Relaxed crystal structures

Cs2Pd3Se4 (R-3m), relaxed in r2SCAN:
{"group": "R-3m", "cell": {"a": 6.486, "c": 23.014}, "sites": [["Pd", "9e", 0.5, 0, 0], ["Cs", "6c", 0, 0, 0.0986], ["Se", "6c", 0, 0, 0.2632], ["Se", "6c", 0, 0, 0.4037]]}

Cs3Pd6Te2Se6 (Amm2), relaxed in r2SCAN:
{"group": "Amm2", "cell": {"a": 6.44, "b": 11.402, "c": 14.994}, "sites": [["Pd", "2a", 0, 0, 0], ["Pd", "2b", 0.5, 0, 0.5012], ["Pd", "8f", 0.2463, 0.2604, -0.0006], ["Se", "4d", 0, 0.1697, 0.1062], ["Te", "4d", 0, 0.1658, 0.882], ["Se", "4e", 0.5, 0.337, 0.1103], ["Se", "4e", 0.5, 0.3389, 0.8919], ["Cs", "2a", 0, 0, 0.3365], ["Cs", "2a", 0, 0, 0.6546], ["Cs", "2b", 0.5, 0, 0.1288]]}

Cs3Pd6Se8 (Amm2), relaxed in PBEsol:
{"group": "Amm2", "cell": {"a": 6.361, "b": 11.034, "c": 14.332}, "sites": [["Pd", "2a", 0, 0, 0], ["Pd", "2b", 0.5, 0, 0.4968], ["Pd", "8f", 0.2418, 0.2577, -0.0015], ["Se", "4d", 0, 0.1686, 0.1125], ["Se", "4d", 0, 0.1655, 0.8876], ["Se", "4e", 0.5, 0.3353, 0.1109], ["Se", "4e", 0.5, 0.3316, 0.8855], ["Cs", "2a", 0, 0, 0.3433], ["Cs", "2a", 0, 0, 0.6691], ["Cs", "2b", 0.5, 0, 0.1349]]}
